Relaxed surfaces of In3Se2S2 (C2/m)

Miller indices refer to the conventional cell with roughly a = 12.7 Å, b = 3.9 Å, c = 6.7 Å, beta = 97.9°. A slab's termination, or an adsorbate's site, needn't be the most stable one. Unless it was free, the lattice is the bulk crystal's, which may come from another functional.

A (100) slab (12 In, 8 S and 8 Se atoms), relaxed in r2SCAN+rVV10:
28
Lattice="6.7158 0 0 0 7.7326 0 0 0 27.0138" pbc="T T F"
In 0.043 0 6.994
Se 4.316 0 8.844
Se 4.303 3.866 8.818
S 0.967 1.892 8.925
S 0.967 5.841 8.925
In 5.492 1.959 10.187
In 5.492 5.773 10.187
In 2.095 3.866 10.338
In 2.018 0 10.404
S 6.535 0 11.914
S 6.585 3.866 11.858
Se 3.084 1.937 11.995
Se 3.084 5.796 11.995
In 0.892 1.923 13.507
In 0.892 5.809 13.507
Se 5.416 1.937 15.019
Se 5.416 5.796 15.019
S 1.965 0 15.1
S 1.915 3.866 15.156
In 6.482 0 16.61
In 6.405 3.866 16.676
In 3.008 1.959 16.827
In 3.008 5.773 16.827
S 0.818 1.892 18.088
S 0.818 5.841 18.088
Se 4.184 0 18.169
Se 4.197 3.866 18.196
In 1.741 0 20.019

A (100) slab (6 In, 4 S and 4 Se atoms), relaxed in r2SCAN+rVV10 with the first 7 atoms held:
14
Lattice="3.8663 0 0 0 6.7158 0 0 0 25.4673" pbc="T T F"
In 1.933 5.462 10.244
In 0 2.146 10.433
S 0 6.611 11.848
Se 1.933 3.239 11.96
In 1.933 0.892 13.507
Se 1.933 5.261 15.053
S 0 1.889 15.166
In 0 0.072 7.015
Se 0 4.356 8.735
S 1.933 0.985 8.897
In 0 6.393 16.736
In 1.933 2.965 17.036
S 1.933 0.73 18.088
Se 0 4.182 18.284

A (201) slab (24 In, 16 S and 16 Se atoms), relaxed in r2SCAN+rVV10:
56
Lattice="7.7326 0 0 -1.9331 9.9013 0 0 0 31.5327" pbc="T T F"
In 5.798 9.779 7.053
S 1.893 1.946 7.893
S 5.839 1.951 7.891
In 0 3.624 8.584
In 3.865 3.616 8.557
Se 1.939 5.461 8.797
Se 5.791 5.465 8.796
Se 1.935 9.095 9.924
Se 5.798 9.104 9.933
In 1.953 0.98 10.319
In 5.78 0.985 10.318
S -0.005 2.906 11.046
S 3.87 2.896 11.021
In 1.929 4.79 11.426
In 5.802 4.792 11.425
S -0.01 6.557 12.151
S 3.876 6.554 12.155
In 1.933 8.545 12.551
In 5.798 8.507 12.625
Se 1.925 0.404 13.132
Se 5.806 0.402 13.134
Se 1.936 3.94 14.147
Se 5.797 3.938 14.148
In 0 5.735 14.66
In 3.867 5.738 14.663
S 1.932 7.677 15.089
S 5.8 7.664 15.136
In 0.007 9.482 15.766
In 3.859 9.482 15.767
S -0.001 1.399 16.396
S 3.867 1.386 16.444
In 1.933 3.325 16.87
In 5.799 3.328 16.873
Se 0.002 5.125 17.384
Se 3.863 5.123 17.385
Se -0.007 8.661 18.399
Se 3.875 8.659 18.4
In 0.001 0.556 18.907
In 3.866 0.518 18.981
S 1.924 2.509 19.378
S 5.81 2.506 19.382
In -0.003 4.271 20.108
In 3.87 4.273 20.106
S 1.93 6.167 20.512
S 5.804 6.157 20.487
In 0.019 8.078 21.214
In 3.847 8.083 21.214
Se 1.931 9.869 21.609
Se 5.801 9.86 21.599
Se 0.008 3.598 22.736
Se 3.86 3.602 22.736
In 5.799 5.439 22.949
In 1.935 5.447 22.975
S -0.039 7.112 23.642
S 3.906 7.117 23.639
In 5.801 9.186 24.48

A (40-1) slab (24 In, 16 S and 16 Se atoms), relaxed in r2SCAN+rVV10 with the first 22 atoms held:
56
Lattice="7.7326 0 0 1.9331 14.0499 0 0 0 26.4561" pbc="T T F"
In 3.866 0.443 11.05
In 7.733 0.443 11.05
S 1.933 11.847 11.298
S 5.799 11.847 11.298
S 1.933 6.135 12.129
S 5.799 6.135 12.129
In 1.933 3.489 12.377
In 5.799 3.489 12.377
Se 1.933 0.73 12.906
Se 5.799 0.73 12.906
In 3.866 11.988 13.228
In 7.733 11.988 13.228
Se 3.866 9.196 13.55
Se 7.733 9.196 13.55
In 3.866 6.437 14.079
In 7.733 6.437 14.079
S 3.866 3.791 14.327
S 7.733 3.791 14.327
S 1.933 12.129 15.159
S 5.799 12.129 15.159
In 1.933 9.482 15.407
In 5.799 9.482 15.407
In 7.733 0.328 7.146
Se 1.933 10.982 7.51
Se 5.799 10.961 7.52
S 1.931 6.131 8.33
S 5.801 6.138 8.33
In 1.933 8.599 8.6
In 5.8 8.605 8.595
S 1.901 0.133 9.194
S 5.832 0.134 9.193
In 3.874 11.634 9.337
In 7.724 11.635 9.336
In 3.867 5.99 10.101
In 7.732 5.997 10.104
Se 3.865 8.849 10.296
Se 7.734 8.851 10.296
Se 3.866 3.244 10.506
Se 7.732 3.255 10.499
Se 5.799 6.682 15.95
Se 1.933 6.671 15.957
Se 1.931 1.075 16.16
Se 5.801 1.077 16.161
In 1.934 3.929 16.352
In 5.799 3.936 16.355
In 3.874 12.34 17.12
In 7.725 12.342 17.119
S 3.834 9.792 17.263
S 7.764 9.793 17.263
In 3.866 1.321 17.861
In 7.733 1.327 17.856
S 3.864 3.788 18.126
S 7.735 3.795 18.126
Se 1.933 12.994 18.946
Se 5.8 13.014 18.936
In 1.932 9.598 19.31

A (10-1) slab (12 In, 8 S and 8 Se atoms), relaxed in r2SCAN+rVV10:
28
Lattice="3.8663 0 0 0 13.5995 0 0 0 26.9802" pbc="T T F"
Se 0 11.543 7.119
S 1.933 1.485 7.398
In 0 0.193 8.521
In 1.933 10.675 8.77
In 1.933 3.084 9.304
Se 1.933 5.562 10.128
S 0 9.445 10.108
S 1.933 12.677 10.336
Se 0 2.072 10.731
In 1.933 8.046 11.796
In 0 4.701 11.935
In 0 11.486 11.879
Se 1.933 10.376 13.39
S 1.933 3.672 13.498
S 0 6.781 13.482
Se 0 0.077 13.59
In 1.933 5.752 15.045
In 1.933 12.567 15.101
In 0 2.407 15.185
Se 1.933 8.381 16.249
S 0 11.375 16.644
S 1.933 1.008 16.872
Se 0 4.891 16.852
In 0 7.369 17.676
In 0 13.378 18.21
In 1.933 10.259 18.46
S 0 8.967 19.583
Se 1.933 12.509 19.861
